Relaxed surfaces of CTi3N2 (I4/mmm)

Miller indices refer to the conventional cell with roughly a = 3.0 Å, c = 12.8 Å. A slab's termination, or an adsorbate's site, needn't be the most stable one. Unless it was free, the lattice is the bulk crystal's, which may come from another functional.

A (001) slab (2 C, 4 N and 6 Ti atoms), relaxed in r2SCAN:
12
Lattice="3.0094 0 0 0 3.0094 0 0 0 25.4242" pbc="T T F"
N 0 0 7.329
Ti 1.505 1.505 7.476
Ti 0 0 9.524
C 1.505 1.505 9.488
Ti 1.505 1.505 11.605
N 0 0 11.665
Ti 0 0 13.82
N 1.505 1.505 13.759
C 0 0 15.936
Ti 1.505 1.505 15.9
Ti 0 0 17.948
N 1.505 1.505 18.095

A (110) slab (5 C, 10 N and 15 Ti atoms), relaxed in r2SCAN:
30
Lattice="4.2559 0 0 -2.128 6.416 0 0 0 23.2119" pbc="T T F"
C 0 0 7.251
Ti 2.128 0 7.414
N 2.128 2.157 7.361
N 0 4.259 7.361
Ti 0 2.131 7.474
Ti 2.128 4.285 7.474
C 2.128 0 9.445
Ti 0 0 9.5
Ti 2.128 2.091 9.496
N 0 2.155 9.47
Ti 0 4.325 9.496
N 2.128 4.261 9.47
C 0 0 11.606
Ti 2.128 0 11.606
Ti 0 2.104 11.606
N 2.128 2.162 11.606
N 0 4.254 11.606
Ti 2.128 4.312 11.606
Ti 0 0 13.712
Ti 2.128 2.091 13.716
N 0 2.155 13.742
Ti 0 4.325 13.716
N 2.128 4.261 13.742
C 2.128 0 13.767
Ti 0 2.131 15.738
Ti 2.128 4.285 15.738
Ti 2.128 0 15.798
N 2.128 2.157 15.85
N 0 4.259 15.85
C 0 0 15.961
